Relaxed surfaces of La2Sb2Te3Sn (P4/nmm)

Miller indices refer to the conventional cell with roughly a = 4.4 Å, c = 25.2 Å. A slab's termination, or an adsorbate's site, needn't be the most stable one. Unless it was free, the lattice is the bulk crystal's, which may come from another functional.

A (001) slab (4 La, 4 Sb, 2 Sn and 6 Te atoms), relaxed in RPBE:
16
Lattice="4.48 0 0 0 4.48 0 0 0 38.7343" pbc="T T F"
Sn 1.12 1.12 8.021
Te 3.36 3.36 8.34
Te 1.12 1.12 10.983
La 3.36 3.36 11.819
Sb 3.36 1.12 14.494
Sb 1.12 3.36 14.494
La 1.12 1.12 17.199
Te 3.36 3.36 18.108
Te 1.12 1.12 20.627
La 3.36 3.36 21.535
Sb 3.36 1.12 24.241
Sb 1.12 3.36 24.241
La 1.12 1.12 26.915
Te 3.36 3.36 27.752
Te 1.12 1.12 30.395
Sn 3.36 3.36 30.714

A (001) slab with O added as an adsorbate (8 La, 1 O, 8 Sb, 4 Sn and 12 Te atoms), relaxed in RPBE with the first 16 atoms held:
33
Lattice="4.48 4.48 0 -4.48 4.48 0 0 0 38.7343" pbc="T T F"
Sn 1.12 1.12 6.771
Sn 1.12 5.6 6.771
Te -1.12 3.36 7.09
Te 3.36 3.36 7.09
Te 1.12 1.12 9.733
Te 1.12 5.6 9.733
La -1.12 3.36 10.569
La 3.36 3.36 10.569
Sb -1.12 1.12 13.244
Sb -3.36 3.36 13.244
Sb 1.12 3.36 13.244
Sb -1.12 5.6 13.244
La 1.12 1.12 15.949
La 1.12 5.6 15.949
Te -1.12 3.36 16.858
Te 3.36 3.36 16.858
Te 1.117 1.128 19.379
Te 1.123 5.608 19.379
La -1.12 3.391 20.27
La 3.36 3.366 20.277
Sb -1.12 1.23 22.914
Sb 1.16 3.216 23.05
Sb -1.12 5.643 23.031
Sb 1.08 7.696 23.05
La 0.916 0.934 25.775
La 1.324 5.414 25.775
O 3.36 4.528 26.293
Te -1.12 3.407 26.586
Te -1.12 7.172 27.245
Te -3.424 5.396 29.371
Te 1.184 5.396 29.371
Sn -1.12 3.332 29.547
Sn 3.36 3.441 30.146

A (001) slab (8 La, 8 Sb, 4 Sn and 12 Te atoms), relaxed in RPBE with the first 16 atoms held:
32
Lattice="4.48 4.48 0 -4.48 4.48 0 0 0 38.7343" pbc="T T F"
Sn 1.12 1.12 6.771
Sn 1.12 5.6 6.771
Te -1.12 3.36 7.09
Te 3.36 3.36 7.09
Te 1.12 1.12 9.733
Te 1.12 5.6 9.733
La -1.12 3.36 10.569
La 3.36 3.36 10.569
Sb -1.12 1.12 13.244
Sb -3.36 3.36 13.244
Sb 1.12 3.36 13.244
Sb -1.12 5.6 13.244
La 1.12 1.12 15.949
La 1.12 5.6 15.949
Te -1.12 3.36 16.858
Te 3.36 3.36 16.858
Te -3.361 5.597 19.378
Te 1.121 5.597 19.378
La -1.12 3.361 20.282
La -1.12 7.838 20.281
Sb -1.12 1.129 23.003
Sb 1.118 3.337 23.003
Sb -1.12 5.61 23.004
Sb 1.122 7.817 23.003
La -3.359 5.577 25.711
La 1.119 5.577 25.711
Te -1.12 3.34 26.552
Te -1.12 7.822 26.562
Te 1.121 1.162 29.132
Te 1.119 5.642 29.132
Sn -1.12 3.618 29.519
Sn 3.36 3.616 29.532
